Relaxed structures from a DFT study of interstitial H near the interface of SiO2 on Si0.75Ge0.25(110) strained to Si

They can include metastable forms and reference structures, such as a clean host or a free molecule. Learned potentials proposed many of the starting structures, and made any amorphous part.

A periodic cell (Ge24H7O73Si128, net moment 1 μB), relaxed in HSE06:
232
Lattice="10.8886 0 0 0 11.5491 0 -0.1192 0.8476 31.2664" pbc="T T T"
H 9.511 4.727 0.063
Si 8.405 5.653 0.472
Si 1.51 0.331 0.65
Si 1.5 4.097 0.579
Si 7.935 2.127 0.672
Si 2.836 6.041 0.7
Si 1.456 7.912 0.672
Si 2.735 9.882 0.733
Si 2.907 2.214 0.814
Si 6.769 7.957 0.821
Si 8.092 9.897 0.783
Si 6.635 0.18 0.852
Si 6.7 4.112 0.867
Si 0.003 0.321 2.517
Si 9.497 2.225 2.483
Si 0.003 4.157 2.486
Si 9.483 6.079 2.556
Ge 0.023 7.981 2.6
Si 9.536 9.944 2.622
Si 4.022 6.05 2.722
Si 4.011 9.894 2.704
Si 5.361 0.239 2.787
Si 4.076 2.186 2.807
Ge 5.419 4.144 2.83
Ge 5.424 7.969 2.776
Si 1.248 0.274 4.543
Si 8.161 2.207 4.48
Si 1.29 4.165 4.498
Si 6.789 0.302 4.626
Si 2.668 6.054 4.614
Si 8.194 6.073 4.55
Si 1.309 7.956 4.632
Ge 2.664 9.905 4.649
Ge 8.185 9.917 4.608
Ge 2.624 2.204 4.653
Si 6.865 4.147 4.684
Si 6.817 7.964 4.686
Si 10.859 0.253 6.51
Ge 9.473 2.179 6.487
Ge -0.014 4.161 6.504
Si 4.084 6.056 6.51
Si 9.506 6.103 6.494
Si 5.464 0.271 6.568
Ge 4.08 2.22 6.603
Si 5.472 4.159 6.568
Si -0.021 7.995 6.565
Si 5.428 7.99 6.58
Si 4.086 9.917 6.581
Si 9.517 9.901 6.583
Ge 8.126 6.077 8.44
Ge 1.345 0.282 8.476
Si 6.797 0.28 8.493
Si 2.703 2.236 8.54
Si 8.13 2.203 8.472
Si 1.337 4.121 8.489
Si 6.778 4.115 8.5
Ge 2.718 6.066 8.477
Si 1.342 8.015 8.486
Si 6.751 8.023 8.527
Si 2.74 9.891 8.511
Si 8.149 9.913 8.498
Si -0.036 0.288 10.439
Ge 5.407 0.282 10.446
Si 9.49 2.204 10.395
Si -0.011 4.101 10.413
Si 4.08 6.105 10.43
Ge 9.548 6.08 10.409
Si 0.02 8.04 10.435
Si 9.514 9.917 10.413
Si 4.012 2.218 10.47
Ge 5.417 4.14 10.462
Si 5.432 8.005 10.479
Si 4.038 9.878 10.474
Si 8.133 2.212 12.317
Ge 2.677 6.086 12.35
Si 2.677 2.205 12.394
Si 1.321 4.12 12.35
Si 6.783 4.112 12.414
Ge 8.135 6.073 12.39
Si 1.309 8.043 12.407
Si 6.744 8.012 12.436
Si 2.709 9.92 12.418
Ge 8.163 9.918 12.385
Si 1.346 11.822 12.354
Si 6.778 11.855 12.4
Ge 9.524 2.239 14.244
Si 4.056 2.191 14.298
Si 5.423 4.091 14.325
Si 0.012 4.175 14.293
Ge 4.102 6.089 14.327
Si 9.534 6.086 14.308
Ge 0.018 11.8 14.342
Si 5.418 11.847 14.317
Si -0.026 8.003 14.352
Si 5.426 8.059 14.393
Si 4.032 9.943 14.386
Si 9.486 9.884 14.373
Si 1.462 4.121 16.145
Ge 8.074 6.081 16.191
Si 6.755 11.849 16.245
Si 2.78 2.19 16.253
Ge 8.202 2.216 16.259
Si 6.742 4.113 16.254
Si 2.729 6.058 16.259
Si 8.077 9.932 16.256
Si 1.356 11.872 16.327
Ge 1.305 7.996 16.361
Si 6.688 8.046 16.387
Si 2.71 9.948 16.369
Si 9.517 5.963 18.044
Si 0.191 4.222 18.058
Si 4.118 2.205 18.199
Si 9.672 2.352 18.163
Si 5.448 4.13 18.221
Si 4.038 6.01 18.194
Si 10.655 8.001 18.243
Si 9.408 10.001 18.164
Si -0.031 11.839 18.249
Si 5.452 11.822 18.2
Si 5.277 7.975 18.362
Si 3.996 10.006 18.373
O 8.604 5.522 19.347
H 3.197 2.197 19.372
O 8.636 2.774 19.373
O 1.042 4.369 19.476
O 3.108 5.999 19.548
O 6.432 11.758 19.521
O 6.394 4.124 19.576
O 8.529 10.147 19.554
O 0.853 11.618 19.618
O 3.125 10.319 19.749
O 6.076 7.712 19.797
Si 7.97 4.146 19.921
Si 1.912 5.366 20.416
Si 0.283 7.956 20.519
Si 7.423 10.896 20.454
Si 1.77 10.686 20.573
O 1.021 6.583 20.989
O 1.084 9.286 20.981
H 9.858 7.991 21.184
Si 6.102 8.231 21.322
O 6.648 9.751 21.291
O 8.28 4.144 21.479
O 8.076 11.93 21.508
O 2.498 4.544 21.661
O 4.63 8.265 22.009
O 1.945 11.495 21.95
O 6.986 7.256 22.285
O 3.073 2.135 22.57
O 4.947 3.996 22.557
Si 3.351 3.717 22.722
Si 8.724 4.631 22.93
Si 7.697 0.862 23.002
O 6.607 2.042 23.011
O 9.182 6.191 22.987
Si 2.069 1.014 23.153
O 9.957 3.75 23.457
Si 8.104 7.305 23.471
O 0.696 1.721 23.644
Si 6.082 3.448 23.587
Si 4.45 8.379 23.614
O 8.422 8.896 23.653
O 9.029 1.303 23.773
O 7.361 4.416 23.797
O 7.017 11.189 23.774
O 3.225 9.336 23.995
Si 10.199 2.323 24.183
O 4.097 6.911 24.216
O 2.938 4.088 24.25
O 5.833 8.944 24.252
Si 7.236 9.741 24.405
O 2.683 11.825 24.46
H 0.406 9.238 24.836
O 0.808 10.105 24.857
O 5.346 3.321 25.031
O 7.84 6.872 25.027
Si 2.404 10.319 24.984
Si 3.895 3.836 25.54
Si 3.58 6.732 25.743
O 10.097 2.572 25.789
O 1.975 6.974 25.845
O 7.603 9.964 25.961
O 10.269 7.203 26.174
O 3.986 5.267 26.295
Si 8.791 6.515 26.288
O 9.073 4.927 26.356
H 6.638 0.728 26.486
O 3.27 2.706 26.489
O 2.898 10.094 26.516
O 4.324 7.878 26.586
Si 0.799 7.069 26.947
Si 9.47 3.484 26.969
Si 6.78 10.914 26.997
O 5.344 10.257 27.233
Si 4.071 9.303 27.302
O 8.045 7.077 27.601
O 8.138 2.874 27.671
O 1.426 1.327 27.819
Si 2.691 2.317 27.931
O 0.88 5.807 27.92
O 1.038 8.342 27.899
O 10.515 3.615 28.199
O 7.526 10.932 28.428
O 9.914 12.064 28.571
O 2.217 3.674 28.675
O 9.721 9.468 28.703
O 3.81 1.556 28.819
Si 0.83 4.486 28.819
O 3.843 8.915 28.864
O 7.498 5.029 29.049
Si 7.332 6.623 28.967
O 5.773 7.055 28.975
Si 0.585 12.151 28.986
O 5.956 2.959 29.141
Si 7.494 3.423 29.053
Si 0.387 9.216 29.071
Si 8.971 10.848 29.088
O 1.149 10.641 29.158
Si 4.72 7.945 29.826
Si 4.827 2.131 29.932
O 8.058 7.289 30.266
O 0.708 1.352 30.415
O 8.33 2.912 30.352
O 0.618 4.847 30.375
O 0.485 8.542 30.535
O 3.718 6.981 30.649
O 8.879 10.923 30.694
O 5.533 0.949 30.777
O 5.58 8.86 30.846
O 3.983 3.075 30.935
H 3.575 10.739 30.87
H 5.612 5.06 31.016

A periodic cell (Ge24H7O73Si128, charge -1), relaxed in HSE06:
232
Lattice="10.8886 0 0 0 11.5491 0 -0.1192 0.8476 31.2664" pbc="T T T"
H 9.648 5.389 0.145
Si 8.296 6.006 0.455
Si 1.474 4.103 0.609
Si 1.529 0.329 0.674
Si 7.951 2.175 0.667
Si 2.824 6.045 0.719
Si 1.429 7.904 0.713
Si 2.907 2.234 0.831
Si 6.848 7.887 0.772
Si 2.734 9.867 0.77
Si 8.049 9.905 0.796
Si 6.653 0.224 0.868
Si 6.828 4.214 0.854
Si 0.005 0.302 2.53
Si 9.514 2.213 2.487
Si 10.867 4.17 2.514
Si 9.391 6.029 2.623
Ge 10.856 7.922 2.63
Si 9.531 9.925 2.618
Si 4.059 6.062 2.718
Ge 5.49 7.969 2.737
Si 4.053 9.88 2.715
Si 5.369 0.256 2.798
Si 4.112 2.219 2.807
Ge 5.482 4.169 2.799
Si 1.274 0.273 4.541
Si 8.167 2.211 4.482
Si 1.3 4.172 4.498
Si 6.798 0.304 4.636
Ge 2.642 2.218 4.648
Si 2.687 6.06 4.605
Si 8.217 6.071 4.649
Si 1.315 7.956 4.624
Ge 2.683 9.899 4.648
Ge 8.19 9.913 4.611
Si 6.874 4.155 4.701
Si 6.827 7.954 4.696
Si -0.014 0.254 6.506
Ge 9.488 2.181 6.483
Ge 0.002 4.165 6.512
Si 4.091 6.056 6.51
Si 5.47 0.27 6.575
Ge 4.083 2.216 6.609
Si 5.473 4.153 6.574
Si 9.522 6.105 6.565
Si -0.003 7.996 6.572
Si 5.435 7.991 6.583
Si 4.093 9.915 6.589
Si 9.53 9.902 6.582
Ge 1.351 0.281 8.479
Si 6.808 0.28 8.496
Si 2.709 2.233 8.547
Si 8.141 2.203 8.468
Si 1.347 4.118 8.496
Si 6.786 4.113 8.504
Ge 2.725 6.066 8.477
Ge 8.134 6.076 8.487
Si 1.352 8.017 8.494
Si 6.759 8.023 8.532
Si 2.748 9.893 8.519
Si 8.16 9.912 8.498
Si -0.031 0.287 10.44
Si 9.495 2.204 10.394
Si -0.003 4.099 10.42
Si 4.088 6.103 10.429
Ge 9.555 6.079 10.444
Si 0.027 8.039 10.443
Si 9.52 9.915 10.416
Ge 5.416 11.83 10.447
Si 4.018 2.215 10.476
Ge 5.423 4.137 10.464
Si 5.439 8.005 10.482
Si 4.046 9.878 10.48
Si 8.136 2.211 12.314
Ge 2.682 6.084 12.348
Si 2.682 2.202 12.399
Si 1.327 4.117 12.356
Si 6.786 4.11 12.418
Ge 8.139 6.07 12.414
Si 1.315 8.041 12.413
Si 6.748 8.01 12.439
Si 2.715 9.918 12.421
Ge 8.167 9.915 12.388
Si 1.35 11.82 12.355
Si 6.782 11.853 12.402
Ge 9.528 2.236 14.236
Si 4.058 2.187 14.302
Si 5.425 4.088 14.328
Si 0.014 4.173 14.297
Ge 4.103 6.086 14.328
Si 9.536 6.083 14.328
Ge 0.019 11.797 14.34
Si 5.422 11.844 14.318
Si -0.023 8 14.356
Si 5.428 8.055 14.392
Si 4.035 9.94 14.388
Si 9.488 9.881 14.376
Ge 8.207 2.212 16.249
Si 1.46 4.116 16.15
Ge 8.074 6.075 16.208
Si 6.759 11.847 16.243
Si 2.78 2.186 16.255
Si 6.743 4.107 16.256
Si 2.726 6.053 16.258
Si 8.078 9.928 16.258
Si 1.355 11.868 16.325
Ge 1.304 7.993 16.365
Si 6.688 8.043 16.385
Si 2.708 9.946 16.367
Si 0.193 4.214 18.066
Si 9.514 5.952 18.061
Si 4.116 2.202 18.198
Si 9.674 2.342 18.152
Si 5.446 4.127 18.218
Si 4.034 6.006 18.189
Si 10.651 7.994 18.246
Si 9.405 9.995 18.168
Si -0.03 11.831 18.245
Si 5.454 11.823 18.193
Si 5.267 7.975 18.345
Si 3.995 10.009 18.364
O 8.619 2.753 19.348
H 3.199 2.189 19.375
O 8.612 5.502 19.37
O 1.045 4.359 19.485
O 3.108 5.995 19.547
O 6.433 11.764 19.515
O 6.389 4.12 19.576
O 8.528 10.148 19.559
O 0.855 11.613 19.615
O 3.131 10.32 19.744
O 6.062 7.715 19.78
Si 7.966 4.121 19.919
Si 1.914 5.363 20.419
Si 0.284 7.953 20.518
Si 7.415 10.897 20.453
Si 1.775 10.682 20.569
O 1.02 6.58 20.987
O 1.094 9.279 20.973
H 9.862 7.998 21.187
Si 6.091 8.228 21.306
O 6.625 9.753 21.274
O 8.277 4.074 21.475
O 8.062 11.928 21.511
O 2.505 4.554 21.669
O 1.949 11.486 21.946
O 4.628 8.246 22.01
O 7 7.246 22.23
O 3.056 2.135 22.547
O 4.945 3.98 22.563
Si 3.348 3.71 22.727
Si 8.725 4.599 22.913
O 9.189 6.158 22.907
Si 7.686 0.842 23.014
O 6.584 2.012 23.039
Si 2.066 1.01 23.146
Si 8.127 7.285 23.406
O 9.958 3.73 23.457
O 0.685 1.699 23.633
Si 6.076 3.432 23.599
Si 4.453 8.363 23.62
O 8.438 8.876 23.612
O 9.017 1.289 23.779
O 7.363 4.393 23.782
O 7.018 11.15 23.766
O 3.259 9.358 24.001
Si 10.194 2.304 24.189
O 4.054 6.903 24.211
O 5.857 8.892 24.239
O 2.932 4.064 24.256
Si 7.253 9.701 24.394
O 2.695 11.836 24.45
O 0.829 10.117 24.832
O 7.859 6.825 24.941
O 5.342 3.326 25.043
H 0.405 9.27 24.959
Si 2.422 10.331 24.988
Si 3.886 3.83 25.555
Si 3.542 6.729 25.745
O 10.104 2.549 25.791
O 1.935 6.954 25.854
O 7.63 9.927 25.944
Si 8.76 6.481 26.243
O 10.233 7.191 26.191
O 9.071 4.897 26.32
O 3.965 5.268 26.293
H 6.663 12.238 26.444
O 3.27 2.703 26.509
O 2.902 10.115 26.52
O 4.287 7.886 26.565
Si 9.462 3.466 26.968
Si 0.765 7.064 26.968
Si 6.802 10.884 26.98
O 5.362 10.23 27.199
Si 4.068 9.305 27.306
O 7.897 7.04 27.466
O 8.134 2.842 27.657
O 1.41 1.34 27.829
O 1.022 8.355 27.887
Si 2.677 2.325 27.954
O 0.848 5.82 27.959
O 10.502 3.618 28.197
O 7.537 10.927 28.41
O 9.913 12.07 28.594
O 2.199 3.691 28.675
O 9.727 9.479 28.715
O 3.783 1.559 28.849
Si 0.805 4.487 28.846
Si 7.246 6.601 28.874
O 5.674 7.003 28.925
O 3.837 8.929 28.862
Si 7.476 3.412 29.033
O 7.444 5.008 28.953
Si 0.585 12.154 29.005
O 5.945 2.923 29.125
Si 0.391 9.223 29.083
Si 8.967 10.852 29.109
O 1.157 10.647 29.152
Si 4.704 7.937 29.828
Si 4.812 2.14 29.954
O 8.019 7.316 30.067
O 8.327 2.938 30.335
O 0.727 1.348 30.434
O 0.587 4.822 30.403
O 0.505 8.553 30.541
O 3.672 6.998 30.646
O 8.856 10.94 30.706
O 5.513 0.972 30.816
O 5.584 8.835 30.832
O 3.97 3.109 30.933
H 3.557 10.701 30.893
H 5.686 5.067 31.039

A periodic cell (Ge48H13O146Si256, charge +1), relaxed in HSE06:
463
Lattice="10.8886 11.5491 0 -10.8886 11.5491 0 -0.1192 0.8476 31.2664" pbc="T T T"
Si 1.502 4.088 0.548
Si 1.528 15.638 0.542
Si -2.921 6.073 0.633
Si -9.383 11.87 0.634
Si 1.491 11.877 0.631
Si 7.942 13.734 0.649
Si -2.736 17.34 0.647
Si 1.483 19.454 0.644
Si 2.843 6.036 0.684
Si 1.452 7.901 0.662
Si -8.148 9.886 0.716
Si 2.706 9.885 0.728
Si -2.923 13.63 0.655
Si 2.872 17.586 0.674
Si -4.181 8.02 0.846
Si -2.818 9.911 0.804
Si 8.118 10.015 0.803
Si 2.911 13.747 0.782
Si -7.984 13.755 0.786
Si -4.213 15.566 0.843
Si 6.678 15.69 0.846
Si 6.517 8.334 0.896
Si -4.266 11.727 0.865
Si 6.62 11.805 0.872
H -3.73 18.447 1.182
Si 0.013 0.311 2.513
Si -1.391 2.205 2.47
Si 0.017 4.124 2.46
Si -1.401 6.02 2.47
Si 0.007 11.842 2.52
Si -1.382 13.739 2.481
Si 0.067 15.631 2.472
Si -1.301 17.549 2.515
Ge 0.008 7.946 2.58
Si -1.353 9.921 2.621
Ge 0.049 19.516 2.568
Si -1.332 21.477 2.633
Si 4.006 6.04 2.711
Si -6.9 9.906 2.707
Si 3.911 9.97 2.743
Si 4.028 17.602 2.714
Ge -5.491 7.998 2.803
Si -5.544 11.799 2.793
Si 5.337 11.81 2.803
Si -6.844 13.733 2.798
Si 4.044 13.744 2.8
Ge -5.48 15.679 2.828
Ge 5.406 15.682 2.824
Ge 5.275 8.05 2.861
Si 1.278 4.16 4.493
Si -2.687 6.045 4.5
Si -9.65 11.82 4.55
Si -2.727 13.736 4.476
Si 8.16 13.749 4.471
Si 1.303 15.702 4.512
Si -2.693 17.59 4.486
Si 2.663 6.044 4.614
Si 1.291 7.94 4.619
Ge -8.24 9.905 4.648
Ge -2.703 9.903 4.605
Ge 8.182 9.916 4.602
Si -4.105 11.835 4.622
Si 1.211 11.834 4.567
Si 6.782 11.849 4.626
Si 2.674 17.597 4.606
Si 1.307 19.493 4.625
Si -4.063 7.944 4.679
Si 6.825 7.956 4.655
Ge 2.602 9.92 4.691
Ge 2.619 13.74 4.665
Ge -8.278 13.753 4.655
Si -4.024 15.673 4.67
Si 6.858 15.683 4.671
Si -0.038 0.246 6.512
Ge -1.425 2.169 6.484
Ge -0.024 4.153 6.499
Si 4.082 6.043 6.505
Si -1.397 6.089 6.469
Si -0.053 11.799 6.529
Ge -1.433 13.723 6.494
Ge -0.026 15.702 6.498
Si -1.395 17.644 6.46
Si 4.083 17.593 6.507
Si -5.453 7.972 6.576
Si -0.031 7.977 6.557
Si 5.435 7.971 6.564
Si -6.801 9.899 6.571
Si -1.379 9.888 6.585
Si 4.085 9.901 6.577
Si -5.427 11.806 6.564
Si 5.462 11.806 6.571
Ge -6.81 13.755 6.596
Ge 4.083 13.756 6.605
Si -5.419 15.695 6.56
Si 5.471 15.696 6.562
Si -0.028 19.531 6.552
Si -1.375 21.44 6.581
Ge -2.768 6.064 8.426
Ge -2.769 17.614 8.42
Si 1.335 4.109 8.48
Ge 2.716 6.054 8.474
Si -4.143 8.009 8.528
Si 1.336 7.999 8.477
Si 6.747 8.011 8.52
Si -8.15 9.874 8.502
Si -2.745 9.898 8.499
Si 2.738 9.873 8.509
Si 8.145 9.899 8.495
Ge -9.543 11.817 8.472
Si -4.098 11.815 8.493
Ge 1.345 11.817 8.477
Si 6.794 11.816 8.495
Si -2.772 13.742 8.477
Si 8.124 13.74 8.47
Si -8.188 13.772 8.534
Si 2.698 13.772 8.537
Si -4.118 15.654 8.496
Si 1.332 15.66 8.482
Si 6.773 15.652 8.497
Ge 2.716 17.602 8.473
Si 1.337 19.548 8.475
Si -1.399 2.189 10.391
Si -0.011 4.086 10.407
Ge -1.342 6.064 10.398
Si 4.077 6.09 10.429
Si 0.018 8.024 10.43
Si -1.377 9.901 10.412
Ge -5.487 11.813 10.445
Si -0.037 11.82 10.44
Ge 5.402 11.815 10.446
Si -1.4 13.737 10.394
Si -0.013 15.634 10.409
Ge -1.342 17.614 10.393
Si 4.077 17.638 10.429
Si 0.019 19.573 10.428
Si -1.375 21.451 10.409
Si -0.037 23.37 10.435
Si -5.461 7.988 10.479
Si 5.429 7.989 10.475
Si -6.856 9.861 10.469
Si 4.034 9.862 10.473
Si -6.879 13.751 10.465
Si 4.008 13.753 10.467
Ge -5.477 15.676 10.46
Ge 5.414 15.674 10.459
Si 1.32 4.102 12.346
Ge 2.675 6.069 12.35
Si -2.756 13.743 12.318
Si 8.133 13.744 12.315
Si 1.319 15.651 12.348
Ge -2.753 6.056 12.382
Si -4.145 7.994 12.433
Si 1.307 8.024 12.404
Si 6.745 7.995 12.429
Si -8.182 9.901 12.414
Ge -2.727 9.901 12.385
Si 2.707 9.902 12.418
Ge 8.162 9.902 12.382
Si -9.544 11.805 12.352
Si -4.113 11.837 12.399
Si 1.345 11.805 12.356
Si 6.776 11.838 12.399
Si -8.213 13.736 12.391
Si 2.675 13.736 12.393
Si -4.105 15.644 12.408
Si 6.784 15.644 12.409
Ge -2.754 17.605 12.378
Ge 2.675 17.616 12.35
Si 1.308 19.573 12.402
Ge -1.364 2.218 14.244
Ge -1.365 13.767 14.247
Si 0.011 4.156 14.29
Si -1.355 6.066 14.302
Ge 4.103 6.068 14.326
Si -0.026 7.982 14.349
Si -5.47 11.827 14.318
Ge 0.018 11.781 14.344
Si 5.419 11.827 14.318
Si -6.831 13.721 14.294
Si 4.057 13.721 14.295
Si -5.465 15.621 14.321
Si 5.424 15.621 14.321
Si 0.01 15.704 14.291
Si -1.355 17.615 14.299
Ge 4.102 17.617 14.327
Si -0.026 19.531 14.347
Ge 0.018 23.331 14.341
Si -5.462 8.037 14.39
Si 5.428 8.037 14.388
Si -6.856 9.921 14.382
Si -1.402 9.864 14.372
Si 4.033 9.922 14.384
Si -1.401 21.413 14.37
Si 1.463 4.101 16.143
Si 1.462 15.65 16.144
Ge -2.812 6.058 16.188
Si -4.131 11.827 16.245
Si 6.759 11.827 16.245
Si -8.107 13.721 16.249
Si -4.145 15.64 16.25
Ge -2.811 17.607 16.185
Si 2.731 6.038 16.261
Si -2.812 9.909 16.254
Si 8.078 9.909 16.252
Si -9.528 11.851 16.325
Si 1.361 11.851 16.328
Ge -2.686 13.744 16.265
Si 2.781 13.72 16.251
Ge 8.203 13.744 16.262
Si 6.743 15.639 16.25
Si 2.73 17.586 16.262
Si -4.199 8.021 16.385
Ge 1.305 7.973 16.359
Si 6.691 8.021 16.384
Si -8.178 9.925 16.365
Si 2.71 9.925 16.367
Ge 1.306 19.522 16.357
Si -1.369 5.94 18.043
Si -1.368 17.49 18.04
Si 0.194 4.2 18.059
Si 0.195 15.749 18.061
Si -1.213 2.331 18.167
Si 4.043 5.984 18.197
Si -0.231 7.978 18.243
Si -1.478 9.977 18.161
Si -5.435 11.795 18.2
Si -0.029 11.817 18.249
Si 5.453 11.795 18.2
Si -6.768 13.73 18.196
Si 4.121 13.729 18.197
Si -1.214 13.88 18.172
Si -5.438 15.654 18.217
Si 5.451 15.654 18.218
Si 4.042 17.532 18.198
Si -0.231 19.528 18.241
Si -1.477 21.527 18.16
Si -0.028 23.366 18.247
Si -5.606 7.946 18.362
Si 5.285 7.946 18.364
Si -6.89 9.977 18.368
Si 3.999 9.977 18.37
O -2.283 5.498 19.345
O -2.285 17.051 19.341
H -7.691 13.721 19.367
H 3.198 13.721 19.369
O -2.241 14.304 19.388
O 8.645 14.301 19.381
O 1.048 4.345 19.475
O 8.533 10.125 19.549
O -4.457 11.73 19.523
O 6.429 11.727 19.524
O 1.048 15.894 19.479
O 3.117 5.969 19.553
O -2.356 10.124 19.551
O -10.032 11.593 19.615
O 0.856 11.591 19.617
O -4.491 15.647 19.571
O 6.398 15.647 19.572
O 3.119 17.514 19.557
O -7.765 10.284 19.742
O 3.126 10.288 19.744
O -4.798 7.686 19.793
O 6.093 7.684 19.796
Si -2.916 4.124 19.923
Si -2.917 15.678 19.923
Si 1.918 5.339 20.418
Si 1.917 16.888 20.422
Si 0.287 7.929 20.52
Si -3.462 10.869 20.454
Si 7.427 10.869 20.453
Si 0.286 19.479 20.518
Si -9.115 10.658 20.569
Si 1.774 10.658 20.57
O 1.029 6.558 20.989
O 1.085 9.261 20.984
O 1.028 18.109 20.989
O 1.08 20.812 20.983
H -1.027 7.96 21.186
H -1.03 19.507 21.183
Si -4.773 8.2 21.32
Si 6.115 8.2 21.322
O -4.231 9.722 21.293
O 6.664 9.719 21.295
O -2.618 4.131 21.484
O -2.81 11.904 21.507
O 8.078 11.905 21.506
O -2.621 15.694 21.485
O 2.5 4.516 21.666
O 2.495 16.069 21.675
O -8.927 11.468 21.943
O 1.957 11.469 21.945
O -6.249 8.231 22
O 4.636 8.237 21.995
O -3.895 7.227 22.291
O -3.903 18.777 22.303
O -7.803 13.657 22.582
O 3.084 13.658 22.578
O -5.939 15.524 22.568
O 4.946 15.528 22.573
Si -7.534 15.241 22.729
Si 3.352 15.242 22.735
Si -2.167 4.603 22.937
Si -2.17 16.157 22.94
O -1.705 6.161 23.009
Si -3.186 12.384 23.002
Si 7.699 12.389 22.999
O -4.275 13.566 23.011
O 6.61 13.569 23.008
O -1.711 17.716 23.026
Si -8.81 12.532 23.15
Si 2.077 12.535 23.149
O -0.933 15.27 23.449
O -0.932 3.717 23.451
Si -2.783 7.277 23.485
Si -2.793 18.83 23.498
O 0.702 1.688 23.629
Si -6.431 8.348 23.603
Si 4.449 8.353 23.597
O 0.703 13.242 23.634
Si -4.805 14.967 23.594
Si 6.082 14.969 23.596
O -2.461 8.868 23.662
O -2.472 20.42 23.671
O -3.527 4.386 23.81
O -3.866 11.163 23.776
O 7.015 11.17 23.774
O -1.855 12.822 23.775
O 9.031 12.822 23.774
O -3.527 15.936 23.814
O -7.663 9.299 23.976
O 3.211 9.298 23.97
Si -0.681 2.29 24.172
O 4.109 6.884 24.207
O -5.054 8.92 24.247
O 5.821 8.931 24.247
Si -0.682 13.843 24.172
O 4.112 18.429 24.213
O 2.94 4.065 24.259
O 2.937 15.603 24.267
Si -3.65 9.715 24.406
Si 7.226 9.723 24.405
O -8.208 11.788 24.461
O 2.682 11.79 24.459
H 0.417 20.738 24.738
H 0.401 9.204 24.754
O 0.799 10.069 24.846
O 0.805 21.606 24.84
O -3.048 6.853 25.048
Si -8.488 10.275 24.967
Si 2.395 10.278 24.963
O -5.545 14.826 25.038
O 5.344 14.825 25.04
O -3.055 18.411 25.066
Si -6.988 15.361 25.545
Si 3.9 15.355 25.553
Si 3.611 6.707 25.738
Si 3.611 18.254 25.744
O -0.766 2.536 25.78
O -0.771 14.096 25.781
O 2.011 6.964 25.861
O 2.007 18.507 25.859
O -3.288 9.937 25.964
O 7.582 9.945 25.966
O -0.591 7.148 26.136
O -0.595 18.705 26.152
O -1.819 4.882 26.337
O 4.015 5.245 26.296
Si -2.072 6.476 26.284
O 4.009 16.79 26.301
Si -2.074 18.034 26.297
O -1.825 16.441 26.35
O -8.001 10.034 26.5
O 2.893 10.037 26.494
H -4.222 12.267 26.479
H 6.63 12.271 26.48
O 3.267 14.249 26.528
O -7.627 14.257 26.517
O -6.518 7.846 26.583
O 4.378 7.847 26.577
Si -1.414 3.444 26.949
Si 0.812 7.047 26.938
Si 0.817 18.593 26.942
Si -4.111 10.9 26.987
Si 6.764 10.908 26.99
Si -1.416 14.999 26.953
O -5.563 10.27 27.199
O 5.325 10.26 27.242
Si -6.805 9.277 27.279
Si 4.079 9.271 27.277
O -2.745 7.033 27.64
O -2.744 14.369 27.648
O 8.152 14.354 27.644
O -2.746 18.586 27.664
O -9.476 12.866 27.819
O 1.393 12.865 27.816
O 0.898 5.788 27.92
O 1.012 8.326 27.891
Si -8.214 13.857 27.949
O 0.895 17.33 27.92
O 1.02 19.868 27.897
Si 2.665 13.843 27.953
O -0.387 3.602 28.194
O -0.393 15.152 28.201
O -3.391 10.903 28.433
O 7.508 10.92 28.426
O -1.005 12.04 28.568
O 9.901 12.046 28.56
O 2.192 3.65 28.721
O -1.196 9.444 28.727
O 2.188 15.188 28.727
O -1.189 20.996 28.72
Si 0.807 4.475 28.824
O -7.022 8.886 28.841
O 3.849 8.859 28.837
O -7.104 13.083 28.838
O 3.761 13.052 28.848
Si 0.808 16.02 28.829
O -3.502 4.956 28.944
Si -3.455 6.553 28.998
Si -10.318 12.134 28.978
Si 0.554 12.133 28.979
Si -3.387 14.904 29.03
Si 7.474 14.911 29.004
O -3.407 16.511 29.031
Si -3.464 18.105 29.012
O -4.96 7.147 29.088
Si 0.365 9.197 29.066
Si -1.948 10.828 29.096
Si 8.954 10.837 29.076
O -4.922 14.441 29.131
O 5.957 14.387 29.098
O -4.985 18.646 29.079
Si 0.374 20.747 29.064
O 1.132 22.174 29.147
O 1.124 10.626 29.153
Si -6.118 7.989 29.845
Si 4.755 7.96 29.826
Si -6.064 13.644 29.933
Si 4.817 13.62 29.925
O -2.569 6.982 30.299
O -2.538 14.421 30.335
O 8.321 14.475 30.33
O -2.636 18.616 30.348
O 0.556 4.854 30.378
O -10.21 12.88 30.412
O 0.668 12.888 30.409
O 0.555 16.407 30.382
O 0.49 8.522 30.527
O 0.484 20.076 30.529
O 3.798 6.989 30.686
O -2.042 10.914 30.701
O 8.854 10.918 30.686
O 3.786 18.532 30.651
O 5.563 8.977 30.805
O -5.364 12.47 30.79
O 5.526 12.459 30.802
O -5.378 8.993 30.87
H 3.579 10.737 30.895
H -7.315 10.76 30.85
O -6.877 14.615 30.939
O 4.013 14.595 30.932
H -5.262 16.586 30.972
H 5.584 16.571 30.997
